Relaxed structures from a DFT study of interstitial Pt in GaN (P63mc)

They can include metastable forms and reference structures, such as a clean host or a free molecule. Learned potentials proposed many of the starting structures, and made any amorphous part.

A periodic cell (Ga150N150Pt, charge +2), relaxed in DD-r2SCAN (18.4% exact exchange):
301
Lattice="15.8551 0 0 -7.9275 13.7309 0 0 0 15.4707" pbc="T T T"
N 4.756 10.525 1.59
Pt 4.756 8.747 1.837
N 0.013 1.843 1.935
N 3.168 1.811 1.938
N 6.343 1.811 1.938
N 9.499 1.843 1.935
N 12.683 1.839 1.937
N 4.756 4.501 1.939
N -1.584 4.578 1.94
N 1.589 4.559 1.937
N 7.923 4.559 1.937
N 11.096 4.578 1.94
N 3.198 7.242 1.93
N 6.314 7.242 1.93
N -3.172 7.324 1.942
N 0.006 7.324 1.947
N 9.506 7.324 1.947
N -4.72 10.083 1.929
N -1.624 10.083 1.929
N 1.479 10.082 1.937
N 8.032 10.082 1.937
N -6.336 12.815 1.939
N -3.172 12.819 1.939
N -0.007 12.815 1.939
N 3.135 12.863 1.929
N 6.376 12.863 1.929
Ga 1.585 0.911 2.574
Ga 4.756 0.908 2.577
Ga 7.926 0.911 2.574
Ga 11.082 0.958 2.573
Ga 14.285 0.958 2.573
Ga 3.157 3.616 2.583
Ga 6.354 3.616 2.583
Ga -0.009 3.655 2.577
Ga 9.521 3.655 2.577
Ga 12.683 3.667 2.573
Ga 1.524 6.335 2.604
Ga 7.987 6.335 2.604
Ga -1.598 6.398 2.579
Ga 11.11 6.398 2.579
Ga -3.172 9.152 2.579
Ga -0.11 9.156 2.582
Ga 9.622 9.156 2.582
Ga -4.748 11.91 2.576
Ga -1.595 11.91 2.576
Ga 1.569 11.926 2.586
Ga 7.942 11.926 2.586
Ga 4.756 12.106 2.614
Ga 4.756 6.223 2.682
Ga 2.687 9.019 2.841
Ga 6.825 9.019 2.841
N 1.583 0.914 4.517
N 4.756 0.913 4.521
N 7.929 0.914 4.517
N 11.098 0.913 4.517
N 14.268 0.913 4.517
N -0.003 3.66 4.519
N 3.168 3.654 4.526
N 6.344 3.654 4.526
N 9.515 3.66 4.519
N 12.683 3.662 4.516
N -1.586 6.406 4.52
N 1.583 6.399 4.53
N 7.928 6.399 4.53
N 11.098 6.406 4.52
N -3.172 9.149 4.521
N -0.01 9.152 4.526
N 9.522 9.152 4.526
N -4.756 11.897 4.52
N -1.587 11.897 4.52
N 1.582 11.895 4.528
N 4.756 11.894 4.519
N 7.929 11.895 4.528
N 4.756 6.38 4.576
N 3.105 9.131 4.648
N 6.407 9.131 4.648
Ga 4.756 10.064 5.149
Ga 0 1.828 5.158
Ga 3.169 1.818 5.162
Ga 6.343 1.818 5.162
Ga 9.512 1.828 5.158
Ga 12.683 1.834 5.153
Ga 4.756 4.528 5.199
Ga -1.589 4.574 5.159
Ga 1.579 4.555 5.172
Ga 7.932 4.555 5.172
Ga 11.1 4.574 5.159
Ga -3.172 7.32 5.162
Ga -0.013 7.32 5.172
Ga 3.161 7.272 5.232
Ga 6.351 7.272 5.232
Ga 9.525 7.32 5.172
Ga -4.742 10.074 5.168
Ga -1.601 10.074 5.168
Ga 1.52 10.103 5.246
Ga 7.991 10.103 5.246
Ga -6.333 12.823 5.159
Ga -3.172 12.815 5.159
Ga -0.011 12.823 5.159
Ga 3.161 12.821 5.168
Ga 6.351 12.821 5.168
N 0.001 1.83 7.096
N 3.17 1.827 7.101
N 6.341 1.827 7.101
N 9.511 1.83 7.096
N 12.683 1.833 7.092
N -1.586 4.576 7.098
N 1.585 4.573 7.106
N 4.756 4.563 7.124
N 7.927 4.573 7.106
N 11.098 4.576 7.098
N -3.172 7.323 7.101
N -0.001 7.322 7.107
N 3.17 7.307 7.144
N 6.342 7.307 7.144
N 9.513 7.322 7.107
N -4.754 10.069 7.105
N -1.589 10.069 7.105
N 4.756 10.062 7.089
N -6.339 12.817 7.098
N -3.172 12.814 7.1
N -0.005 12.817 7.098
N 3.169 12.814 7.102
N 6.343 12.814 7.102
N 1.569 10.075 7.151
N 7.943 10.075 7.151
Ga 1.585 0.916 7.737
Ga 4.756 0.912 7.738
Ga 7.926 0.916 7.737
Ga 11.099 0.923 7.728
Ga 14.268 0.923 7.728
Ga 3.164 3.65 7.749
Ga 6.347 3.65 7.749
Ga -0.006 3.658 7.738
Ga 9.517 3.658 7.738
Ga 12.683 3.662 7.734
Ga -1.591 6.403 7.739
Ga 11.102 6.403 7.739
Ga -3.172 9.152 7.743
Ga 3.168 9.153 7.746
Ga 6.343 9.153 7.746
Ga -4.755 11.902 7.74
Ga -1.589 11.902 7.74
Ga 1.576 11.916 7.749
Ga 4.756 11.9 7.732
Ga 7.936 11.916 7.749
Ga 1.571 6.396 7.757
Ga 4.756 6.387 7.769
Ga 7.941 6.396 7.757
Ga -0.019 9.147 7.759
Ga 9.531 9.147 7.759
N 1.585 0.917 9.678
N 4.756 0.916 9.68
N 7.927 0.917 9.678
N 11.097 0.927 9.666
N 14.269 0.927 9.666
N -0.002 3.664 9.678
N 3.168 3.659 9.686
N 6.344 3.659 9.686
N 9.514 3.664 9.678
N 12.683 3.666 9.675
N -1.588 6.408 9.679
N 1.577 6.404 9.69
N 4.756 6.4 9.698
N 7.934 6.404 9.69
N 11.1 6.408 9.679
N -3.172 9.154 9.682
N -0.01 9.151 9.69
N 3.169 9.155 9.686
N 6.342 9.155 9.686
N 9.521 9.151 9.69
N -4.756 11.901 9.68
N -1.587 11.901 9.68
N 1.577 11.907 9.678
N 4.756 11.906 9.673
N 7.935 11.907 9.678
Ga 0.001 1.834 10.308
Ga 3.17 1.827 10.315
Ga 6.341 1.827 10.315
Ga 9.511 1.834 10.308
Ga 12.683 1.837 10.305
Ga -1.588 4.577 10.312
Ga 1.582 4.571 10.317
Ga 4.756 4.565 10.318
Ga 7.93 4.571 10.317
Ga 11.099 4.577 10.312
Ga -3.172 7.323 10.314
Ga -0.009 7.321 10.319
Ga 3.166 7.317 10.306
Ga 6.346 7.317 10.306
Ga 9.52 7.321 10.319
Ga -4.752 10.073 10.318
Ga -1.592 10.073 10.318
Ga 1.574 10.077 10.299
Ga 4.756 10.076 10.303
Ga 7.938 10.077 10.299
Ga -6.336 12.821 10.316
Ga -3.172 12.817 10.313
Ga -0.007 12.821 10.316
Ga 3.159 12.831 10.286
Ga 6.352 12.831 10.286
N 12.683 1.838 12.249
N 3.167 7.315 12.249
N 6.345 7.315 12.249
N 1.569 10.081 12.239
N 7.943 10.081 12.239
N 3.146 12.841 12.22
N 6.366 12.841 12.22
N 0.005 1.839 12.251
N 3.171 1.83 12.258
N 6.341 1.83 12.258
N 9.507 1.839 12.251
N -1.586 4.581 12.256
N 1.585 4.576 12.259
N 4.756 4.569 12.26
N 7.926 4.576 12.259
N 11.098 4.581 12.256
N -3.172 7.324 12.258
N -0.005 7.326 12.261
N 9.517 7.326 12.261
N -4.753 10.074 12.26
N -1.59 10.074 12.26
N 4.756 10.087 12.257
N -6.338 12.82 12.258
N -3.172 12.818 12.256
N -0.005 12.82 12.258
Ga 3.144 9.153 12.824
Ga 6.367 9.153 12.824
Ga 4.756 11.97 12.785
Ga 1.585 0.919 12.886
Ga 4.756 0.915 12.888
Ga 7.927 0.919 12.886
Ga 11.093 0.933 12.877
Ga 14.274 0.933 12.877
Ga -0.003 3.665 12.885
Ga 3.168 3.656 12.887
Ga 6.343 3.656 12.887
Ga 9.514 3.665 12.885
Ga 12.683 3.667 12.885
Ga -1.59 6.408 12.889
Ga 1.574 6.403 12.874
Ga 4.756 6.398 12.864
Ga 7.938 6.403 12.874
Ga 11.102 6.408 12.889
Ga -3.172 9.154 12.885
Ga -0.009 9.158 12.883
Ga 9.521 9.158 12.883
Ga -4.755 11.905 12.887
Ga -1.589 11.905 12.887
Ga 1.582 11.91 12.876
Ga 7.93 11.91 12.876
N 4.756 12.027 14.702
N 1.583 0.917 14.832
N 4.756 0.916 14.833
N 7.928 0.917 14.832
N 11.091 0.942 14.824
N 14.276 0.942 14.824
N 0 3.67 14.832
N 3.168 3.659 14.835
N 6.343 3.659 14.835
N 9.512 3.67 14.832
N 12.683 3.672 14.831
N -1.587 6.411 14.838
N 1.574 6.406 14.828
N 4.756 6.395 14.821
N 7.937 6.406 14.828
N 11.099 6.411 14.838
N -3.172 9.153 14.829
N -0.005 9.156 14.834
N 3.15 9.162 14.774
N 6.362 9.162 14.774
N 9.517 9.156 14.834
N -4.757 11.904 14.833
N -1.586 11.904 14.833
N 1.59 11.903 14.832
N 7.922 11.903 14.832
Ga 4.756 10.187 15.118
Ga 3.16 7.311 15.388
Ga 6.351 7.311 15.388
Ga 1.577 10.073 15.443
Ga 7.935 10.073 15.443
Ga 3.165 12.848 15.441
Ga 6.347 12.848 15.441
Ga 0.005 1.842 15.459
Ga 3.17 1.824 15.462
Ga 6.341 1.824 15.462
Ga 9.506 1.842 15.459
Ga 12.683 1.843 15.457
Ga -1.587 4.58 15.462
Ga 1.584 4.571 15.456
Ga 4.756 4.559 15.456
Ga 7.927 4.571 15.456
Ga 11.098 4.58 15.462
Ga -3.172 7.326 15.463
Ga -0.008 7.327 15.459
Ga 9.52 7.327 15.459
Ga -4.748 10.076 15.452
Ga -1.595 10.076 15.452
Ga -6.341 12.819 15.462
Ga -3.172 12.819 15.464
Ga -0.002 12.819 15.462

A periodic cell (Ga150N150Pt, charge +1, net moment 1 μB), relaxed in DD-r2SCAN (18.4% exact exchange):
301
Lattice="15.8551 0 0 -7.9275 13.7309 0 0 0 15.4707" pbc="T T T"
N 2.989 6.801 1.638
Pt 4.267 8.174 1.846
N -0.011 1.802 1.939
N 3.169 1.82 1.941
N 6.339 1.811 1.935
N 9.512 1.831 1.945
N 12.684 1.832 1.944
N 1.532 4.481 1.939
N 4.792 4.488 1.939
N -1.591 4.573 1.941
N 7.944 4.56 1.946
N 11.105 4.576 1.942
N -3.16 7.328 1.941
N -0.008 7.329 1.937
N 6.486 7.298 1.932
N 9.565 7.327 1.941
N -4.743 10.076 1.941
N -1.604 10.078 1.943
N 7.986 10.087 1.943
N 1.454 10.205 1.937
N 4.871 10.178 1.919
N -6.337 12.818 1.942
N -3.181 12.817 1.943
N 6.354 12.829 1.942
N -0.05 12.865 1.932
N 3.161 12.828 1.952
Ga 1.583 0.912 2.575
Ga 4.75 0.91 2.577
Ga 7.919 0.938 2.582
Ga 11.1 0.935 2.582
Ga 14.267 0.919 2.581
Ga -0.037 3.612 2.582
Ga 3.153 3.639 2.576
Ga 6.386 3.599 2.584
Ga 9.533 3.654 2.581
Ga 12.683 3.661 2.577
Ga 1.473 6.287 2.599
Ga -1.595 6.402 2.575
Ga 8.039 6.377 2.595
Ga 11.131 6.402 2.58
Ga -3.175 9.155 2.578
Ga -0.049 9.158 2.59
Ga 9.553 9.154 2.582
Ga -4.758 11.903 2.579
Ga -1.605 11.908 2.579
Ga 7.942 11.917 2.581
Ga 1.513 12.028 2.587
Ga 4.777 11.98 2.602
Ga 5.025 6.158 2.735
Ga 6.479 9.19 2.652
Ga 2.936 9.642 2.867
N 1.583 0.917 4.521
N 4.756 0.919 4.523
N 7.926 0.928 4.525
N 11.098 0.922 4.526
N 14.268 0.92 4.525
N -0.003 3.66 4.527
N 3.173 3.663 4.524
N 6.349 3.66 4.529
N 9.52 3.663 4.525
N 12.686 3.663 4.521
N -1.578 6.411 4.52
N 1.59 6.413 4.52
N 7.949 6.406 4.533
N 11.11 6.407 4.524
N -3.174 9.155 4.522
N -0.007 9.165 4.535
N 9.519 9.154 4.527
N -4.758 11.902 4.524
N -1.589 11.907 4.525
N 1.572 11.924 4.534
N 4.756 11.917 4.539
N 7.927 11.905 4.527
N 4.793 6.377 4.598
N 6.358 9.163 4.564
N 3.126 9.246 4.677
Ga 3.176 7.335 5.138
Ga 0 1.831 5.163
Ga 3.167 1.826 5.157
Ga 6.34 1.828 5.168
Ga 9.514 1.837 5.165
Ga 12.685 1.837 5.162
Ga 4.758 4.533 5.21
Ga -1.586 4.579 5.157
Ga 1.585 4.57 5.163
Ga 7.938 4.572 5.169
Ga 11.105 4.578 5.161
Ga -3.164 7.326 5.16
Ga -0.002 7.331 5.166
Ga 6.381 7.328 5.198
Ga 9.535 7.326 5.17
Ga -4.752 10.074 5.163
Ga -1.604 10.078 5.164
Ga 4.788 10.104 5.214
Ga 7.956 10.086 5.186
Ga -6.339 12.821 5.161
Ga -3.177 12.82 5.161
Ga -0.02 12.839 5.173
Ga 3.165 12.833 5.176
Ga 6.352 12.83 5.172
Ga 1.504 10.126 5.268
N 0 1.832 7.103
N 3.169 1.83 7.099
N 6.339 1.833 7.107
N 9.512 1.834 7.106
N 12.684 1.834 7.103
N -1.587 4.58 7.098
N 1.586 4.58 7.101
N 4.757 4.569 7.13
N 7.93 4.578 7.107
N 11.1 4.579 7.103
N -3.169 7.328 7.101
N 0 7.33 7.104
N 3.175 7.332 7.085
N 6.353 7.329 7.124
N 9.52 7.327 7.108
N -4.756 10.074 7.104
N -1.594 10.077 7.104
N 4.767 10.08 7.136
N 7.936 10.076 7.118
N -6.342 12.819 7.103
N -3.174 12.82 7.103
N -0.008 12.825 7.11
N 3.167 12.82 7.114
N 6.343 12.82 7.11
N 1.561 10.091 7.169
Ga 1.584 0.917 7.738
Ga 4.753 0.917 7.74
Ga 7.925 0.924 7.745
Ga 11.099 0.925 7.743
Ga 14.269 0.922 7.741
Ga -0.005 3.663 7.731
Ga 3.164 3.654 7.741
Ga 6.35 3.658 7.749
Ga 9.518 3.664 7.741
Ga 12.685 3.664 7.738
Ga -1.588 6.407 7.733
Ga 1.588 6.413 7.729
Ga 4.757 6.411 7.735
Ga 7.941 6.406 7.746
Ga 11.105 6.408 7.74
Ga -3.175 9.157 7.74
Ga 3.168 9.161 7.74
Ga 9.521 9.156 7.746
Ga -4.758 11.904 7.74
Ga -1.593 11.906 7.744
Ga 7.931 11.909 7.747
Ga -0.024 9.156 7.758
Ga 6.355 9.161 7.756
Ga 1.577 11.928 7.767
Ga 4.757 11.916 7.755
N 1.584 0.916 9.68
N 4.754 0.917 9.682
N 7.926 0.92 9.686
N 11.097 0.921 9.683
N 14.267 0.918 9.681
N -0.007 3.659 9.67
N 3.168 3.656 9.675
N 6.347 3.66 9.684
N 9.515 3.663 9.681
N 12.682 3.662 9.679
N -1.593 6.406 9.671
N 1.581 6.409 9.672
N 4.757 6.409 9.677
N 7.935 6.406 9.683
N 11.1 6.408 9.68
N -3.174 9.156 9.682
N -0.013 9.159 9.687
N 3.167 9.158 9.682
N 6.346 9.159 9.689
N 9.515 9.156 9.685
N -4.759 11.902 9.682
N -1.589 11.904 9.685
N 1.581 11.915 9.697
N 4.754 11.909 9.69
N 7.927 11.904 9.685
Ga -0.002 1.831 10.312
Ga 3.168 1.829 10.317
Ga 6.339 1.831 10.318
Ga 9.512 1.834 10.317
Ga 12.683 1.834 10.316
Ga -1.588 4.577 10.309
Ga 1.58 4.568 10.292
Ga 4.755 4.57 10.299
Ga 7.931 4.575 10.316
Ga 11.1 4.578 10.315
Ga -3.172 7.325 10.313
Ga -0.013 7.326 10.296
Ga 3.168 7.323 10.302
Ga 6.349 7.324 10.302
Ga 9.518 7.325 10.315
Ga -4.757 10.073 10.318
Ga -1.595 10.075 10.322
Ga 1.574 10.077 10.303
Ga 4.758 10.075 10.308
Ga 7.933 10.075 10.318
Ga -6.342 12.819 10.318
Ga -3.175 12.819 10.317
Ga -0.009 12.823 10.324
Ga 3.168 12.826 10.321
Ga 6.344 12.821 10.317
N 1.578 4.553 12.227
N 4.755 4.561 12.237
N -0.025 7.333 12.23
N 3.163 7.315 12.249
N 6.356 7.325 12.24
N 1.568 10.08 12.242
N -0.004 1.825 12.254
N 3.168 1.829 12.259
N 6.339 1.829 12.26
N 9.512 1.832 12.259
N 12.681 1.831 12.259
N -1.589 4.577 12.253
N 7.928 4.574 12.257
N 11.098 4.577 12.258
N -3.175 7.325 12.256
N 9.518 7.325 12.257
N -4.758 10.072 12.26
N -1.593 10.074 12.263
N 4.759 10.074 12.251
N 7.932 10.073 12.259
N -6.344 12.816 12.26
N -3.176 12.818 12.26
N -0.008 12.82 12.264
N 3.165 12.821 12.261
N 6.343 12.817 12.258
Ga 1.544 6.385 12.812
Ga 4.776 6.392 12.833
Ga 3.157 9.168 12.84
Ga 1.582 0.916 12.89
Ga 4.752 0.916 12.891
Ga 7.926 0.92 12.889
Ga 11.096 0.92 12.893
Ga 14.266 0.916 12.889
Ga -0.008 3.654 12.883
Ga 3.166 3.661 12.883
Ga 6.343 3.659 12.886
Ga 9.515 3.662 12.891
Ga 12.683 3.662 12.889
Ga -1.594 6.406 12.885
Ga 7.938 6.404 12.879
Ga 11.1 6.407 12.889
Ga -3.175 9.154 12.891
Ga -0.008 9.155 12.883
Ga 6.348 9.154 12.874
Ga 9.516 9.154 12.891
Ga -4.759 11.902 12.892
Ga -1.593 11.903 12.893
Ga 1.578 11.907 12.887
Ga 4.753 11.911 12.876
Ga 7.927 11.902 12.892
N 1.5 6.359 14.73
N 1.582 0.915 14.835
N 4.752 0.917 14.836
N 7.927 0.922 14.832
N 11.095 0.918 14.839
N 14.263 0.911 14.833
N -0.015 3.645 14.826
N 3.167 3.666 14.834
N 6.346 3.659 14.833
N 9.517 3.66 14.836
N 12.681 3.659 14.834
N -1.598 6.404 14.831
N 4.788 6.383 14.766
N 7.949 6.398 14.823
N 11.103 6.405 14.833
N -3.173 9.154 14.836
N -0.005 9.154 14.836
N 3.144 9.16 14.779
N 6.353 9.153 14.823
N 9.517 9.152 14.837
N -4.76 11.901 14.836
N -1.592 11.902 14.838
N 1.578 11.909 14.836
N 4.749 11.917 14.82
N 7.925 11.9 14.839
Ga 3.113 7.243 15.214
Ga -0.013 7.318 15.449
Ga 6.367 7.311 15.427
Ga 1.578 10.076 15.45
Ga 4.761 10.087 15.402
Ga -0.007 1.822 15.464
Ga 3.167 1.831 15.466
Ga 6.339 1.828 15.46
Ga 9.511 1.832 15.467
Ga 12.683 1.831 15.467
Ga -1.589 4.572 15.463
Ga 1.564 4.561 15.46
Ga 4.758 4.574 15.451
Ga 7.933 4.571 15.464
Ga 11.101 4.576 15.466
Ga -3.173 7.323 15.465
Ga 9.526 7.322 15.463
Ga -4.754 10.072 15.467
Ga -1.592 10.072 15.467
Ga 7.936 10.071 15.463
Ga -6.342 12.817 15.468
Ga -3.178 12.818 15.469
Ga -0.013 12.826 15.457
Ga 3.164 12.822 15.465
Ga 6.341 12.817 15.464

A periodic cell (Ga150N150Pt), relaxed in DD-r2SCAN (18.4% exact exchange):
301
Lattice="15.8551 0 0 -7.9275 13.7309 0 0 0 15.4707" pbc="T T T"
Ga 3.195 1.845 0
Ga 6.346 1.833 -0.001
Ga 0.044 1.879 0.004
Ga 9.497 1.855 0.003
Ga 1.578 4.555 0.003
Ga 4.765 4.57 0
Ga 7.94 4.552 0.003
Ga 3.102 7.205 0.014
Ga -0.026 7.309 0.001
Ga -4.694 10.084 0.004
Ga -1.609 10.075 0.003
Ga 1.448 10.07 0.014
Ga 8.115 10.052 0.044
Ga -3.147 12.83 0
Ga -0.002 12.827 0
Ga 6.421 12.988 0.044
Ga 4.24 9.771 0.37
N 3.179 1.835 1.946
N 6.344 1.832 1.945
N 9.508 1.833 1.95
N 12.682 1.828 1.94
N -1.589 4.572 1.945
N 1.582 4.565 1.949
N 4.756 4.577 1.947
N 7.926 4.572 1.95
N 11.095 4.575 1.942
N -3.177 7.323 1.945
N -0.012 7.317 1.95
N 6.331 7.317 1.947
N 9.51 7.324 1.94
N -1.599 10.073 1.949
N -6.328 12.824 1.944
N -3.164 12.822 1.946
N -0.001 12.815 1.947
N 3.16 12.81 1.947
N 0.009 1.835 1.951
N 3.146 7.303 1.965
N -4.749 10.076 1.951
N 1.555 10.058 1.965
N 7.947 10.066 1.972
N 6.348 12.835 1.972
N 4.641 10.003 2.161
Ga 1.594 0.922 2.582
Ga 4.761 0.919 2.582
Ga 7.926 0.917 2.581
Ga 11.095 0.919 2.577
Ga 14.271 0.937 2.597
Ga -0.006 3.66 2.587
Ga 3.172 3.66 2.584
Ga 6.342 3.66 2.581
Ga 9.512 3.662 2.583
Ga 12.678 3.66 2.574
Ga -1.599 6.4 2.581
Ga 1.557 6.381 2.595
Ga 4.75 6.402 2.591
Ga 7.929 6.404 2.577
Ga 11.094 6.404 2.574
Ga -0.038 9.144 2.595
Ga 6.351 9.141 2.586
Ga 9.533 9.145 2.597
Ga -3.176 9.151 2.587
Ga -4.747 11.905 2.582
Ga -1.587 11.903 2.584
Ga 1.577 11.898 2.591
Ga 4.75 11.915 2.586
Ga 7.94 11.908 2.577
Ga 3.047 9.083 2.735
N 1.588 0.918 4.524
N 4.757 0.916 4.524
N 7.925 0.915 4.524
N 11.095 0.913 4.521
N 14.268 0.922 4.532
N -0.006 3.661 4.528
N 3.168 3.662 4.526
N 6.34 3.661 4.524
N 9.511 3.661 4.525
N 12.68 3.661 4.519
N -1.593 6.404 4.525
N 1.571 6.398 4.535
N 4.747 6.407 4.533
N 7.924 6.407 4.521
N 11.095 6.405 4.519
N -0.016 9.147 4.535
N -3.175 9.15 4.528
N 6.341 9.151 4.528
N 9.518 9.15 4.532
N -4.753 11.901 4.524
N -1.587 11.898 4.526
N 1.58 11.893 4.533
N 4.753 11.901 4.528
N 7.93 11.902 4.521
N 3.127 9.129 4.625
Ga 0.002 1.831 5.16
Ga 3.173 1.831 5.159
Ga 6.342 1.831 5.159
Ga 9.51 1.831 5.155
Ga 12.679 1.833 5.157
Ga -1.592 4.574 5.16
Ga 1.579 4.567 5.166
Ga 4.756 4.572 5.161
Ga 7.926 4.575 5.155
Ga 11.096 4.576 5.157
Ga -3.178 7.32 5.16
Ga -0.012 7.316 5.17
Ga 3.156 7.289 5.2
Ga 6.339 7.32 5.16
Ga 9.512 7.318 5.157
Ga -4.756 10.071 5.16
Ga -1.598 10.07 5.166
Ga 1.548 10.074 5.2
Ga 4.749 10.065 5.157
Ga 7.929 10.07 5.153
Ga -6.338 12.818 5.153
Ga -3.17 12.818 5.159
Ga -0.005 12.818 5.161
Ga 3.166 12.816 5.16
Ga 6.343 12.817 5.153
N 0.002 1.832 7.099
N 3.173 1.832 7.1
N 6.342 1.831 7.101
N 9.51 1.831 7.097
N 12.681 1.834 7.095
N -1.589 4.575 7.102
N 1.583 4.574 7.107
N 4.756 4.573 7.101
N 7.926 4.575 7.097
N 11.097 4.577 7.1
N -3.175 7.322 7.102
N -0.006 7.32 7.111
N 3.163 7.308 7.126
N 6.339 7.319 7.1
N 9.513 7.32 7.095
N -4.755 10.071 7.099
N -1.59 10.069 7.107
N 1.568 10.07 7.126
N 4.751 10.067 7.1
N 7.929 10.068 7.093
N -6.336 12.819 7.092
N -3.169 12.818 7.1
N -0.005 12.818 7.101
N 3.165 12.816 7.1
N 6.341 12.818 7.093
Ga 1.587 0.917 7.731
Ga 4.757 0.916 7.736
Ga 7.927 0.917 7.735
Ga 11.097 0.92 7.728
Ga 14.268 0.92 7.724
Ga -0.004 3.66 7.737
Ga 3.171 3.66 7.738
Ga 6.342 3.661 7.735
Ga 9.512 3.661 7.732
Ga 12.681 3.661 7.737
Ga -1.592 6.404 7.74
Ga 4.755 6.4 7.738
Ga 7.93 6.405 7.728
Ga 11.096 6.406 7.737
Ga 3.162 9.149 7.731
Ga -3.175 9.152 7.737
Ga 6.342 9.153 7.725
Ga 9.516 9.151 7.724
Ga -4.754 11.902 7.731
Ga -1.587 11.901 7.738
Ga 1.577 11.903 7.738
Ga 4.755 11.901 7.725
Ga 7.933 11.904 7.716
Ga 1.575 6.4 7.751
Ga -0.012 9.15 7.751
N 7.942 11.909 9.649
N 1.59 0.922 9.671
N 4.759 0.918 9.678
N 7.928 0.916 9.678
N 11.098 0.925 9.665
N 14.271 0.928 9.662
N -0.001 3.664 9.678
N 3.172 3.663 9.679
N 6.342 3.663 9.678
N 9.513 3.662 9.674
N 12.682 3.662 9.679
N -1.59 6.406 9.682
N 1.579 6.405 9.69
N 4.749 6.401 9.674
N 7.935 6.403 9.665
N 11.097 6.407 9.679
N 3.159 9.147 9.668
N 9.525 9.15 9.662
N -3.17 9.152 9.678
N -0.006 9.15 9.69
N 6.348 9.151 9.665
N -4.749 11.901 9.671
N -1.585 11.901 9.679
N 1.576 11.897 9.674
N 4.757 11.907 9.665
Ga 0.003 1.833 10.308
Ga 3.174 1.833 10.311
Ga 6.344 1.833 10.312
Ga 9.513 1.833 10.31
Ga 12.685 1.829 10.311
Ga -1.588 4.575 10.314
Ga 1.585 4.573 10.314
Ga 4.757 4.575 10.315
Ga 7.93 4.577 10.31
Ga 11.097 4.577 10.312
Ga -3.175 7.323 10.314
Ga -0.007 7.32 10.319
Ga 3.168 7.321 10.313
Ga 6.343 7.309 10.282
Ga 9.512 7.325 10.311
Ga -4.754 10.072 10.308
Ga -1.59 10.072 10.314
Ga 1.582 10.068 10.313
Ga 4.749 10.066 10.281
Ga 7.944 10.079 10.276
Ga -6.331 12.822 10.299
Ga -3.168 12.818 10.311
Ga -0.001 12.818 10.315
Ga 3.159 12.824 10.282
Ga 6.358 12.825 10.276
N 0.012 1.839 12.248
N 6.341 7.28 12.209
N -4.744 10.076 12.248
N 4.74 10.06 12.21
N 7.969 10.089 12.202
N -6.312 12.833 12.237
N 3.133 12.836 12.209
N 6.379 12.842 12.202
N 3.182 1.838 12.254
N 6.346 1.834 12.255
N 9.511 1.836 12.251
N 12.686 1.828 12.256
N -1.587 4.576 12.257
N 1.588 4.574 12.255
N 4.757 4.575 12.26
N 7.931 4.573 12.251
N 11.098 4.577 12.255
N -3.173 7.324 12.257
N -0.007 7.32 12.262
N 3.165 7.318 12.261
N 9.511 7.326 12.256
N -1.587 10.074 12.255
N 1.578 10.067 12.261
N -3.16 12.822 12.254
N -0.001 12.818 12.26
Ga 6.398 9.114 12.796
Ga 4.75 11.969 12.796
Ga 1.596 0.925 12.885
Ga 4.763 0.92 12.887
Ga 7.931 0.919 12.888
Ga 11.094 0.92 12.893
Ga 14.282 0.922 12.887
Ga 0.001 3.663 12.887
Ga 3.174 3.664 12.89
Ga 6.347 3.664 12.888
Ga 9.513 3.662 12.888
Ga 12.682 3.66 12.89
Ga -1.593 6.404 12.893
Ga 1.577 6.401 12.885
Ga 4.756 6.408 12.884
Ga 7.929 6.402 12.893
Ga 11.096 6.408 12.89
Ga -3.169 9.155 12.887
Ga -0.011 9.151 12.885
Ga 3.172 9.155 12.88
Ga 9.525 9.162 12.887
Ga -4.743 11.905 12.885
Ga -1.583 11.902 12.89
Ga 1.585 11.9 12.884
Ga 7.956 11.917 12.857
N 6.778 8.898 14.682
N 4.753 12.406 14.682
N 1.617 0.949 14.833
N 4.769 0.923 14.833
N 7.926 0.92 14.836
N 11.061 0.979 14.835
N 14.326 1.032 14.829
N 0.003 3.683 14.83
N 3.177 3.67 14.838
N 6.344 3.659 14.836
N 9.516 3.664 14.832
N 12.681 3.672 14.833
N 7.963 6.345 14.835
N -1.6 6.4 14.837
N 1.535 6.36 14.831
N 4.745 6.407 14.841
N 11.105 6.401 14.833
N 2.926 9.013 14.831
N -3.151 9.146 14.83
N -0.067 9.135 14.831
N 9.642 9.145 14.829
Pt 5.884 10.721 14.767
N -4.712 11.911 14.833
N -1.575 11.902 14.838
N 1.579 11.891 14.841
N 8.037 11.964 14.805
Ga 12.681 1.842 15.457
Ga -1.591 4.574 15.468
Ga 11.097 4.577 15.465
Ga -3.176 7.321 15.468
Ga 6.384 7.259 15.469
Ga 9.521 7.316 15.457
Ga -6.273 12.856 15.467
Ga 3.136 12.884 15.469
